Relaxed surfaces of SiSSc2 (R-3m)

Miller indices refer to the conventional cell with roughly a = 3.8 Å, c = 18.4 Å. A slab's termination, or an adsorbate's site, needn't be the most stable one. Unless it was free, the lattice is the bulk crystal's, which may come from another functional.

A (10-14) slab (6 S, 12 Sc and 6 Si atoms), relaxed in r2SCAN:
24
Lattice="3.7468 0 0 0 7.6574 0 0 0 28.2906" pbc="T T F"
Si 1.873 2.074 7.249
S 1.873 5.948 7.433
Sc 0 0.183 7.569
Sc 0 4.024 7.562
S 0 0.155 10.134
Sc 1.873 2.09 10.084
Sc 1.873 5.89 10.13
Si 0 3.984 10.165
Sc 0 0.078 12.815
S 1.873 1.992 12.78
Sc 0 3.91 12.834
Si 1.873 5.82 12.804
Si 0 0.004 15.487
Sc 1.873 1.914 15.457
S 0 3.832 15.511
Sc 1.873 5.746 15.476
Si 1.873 1.84 18.125
Sc 0 3.734 18.207
S 1.873 5.669 18.157
Sc 0 7.592 18.16
Sc 1.873 1.8 20.728
Sc 1.873 5.641 20.722
S 0 7.534 20.858
Si 0 3.75 21.041
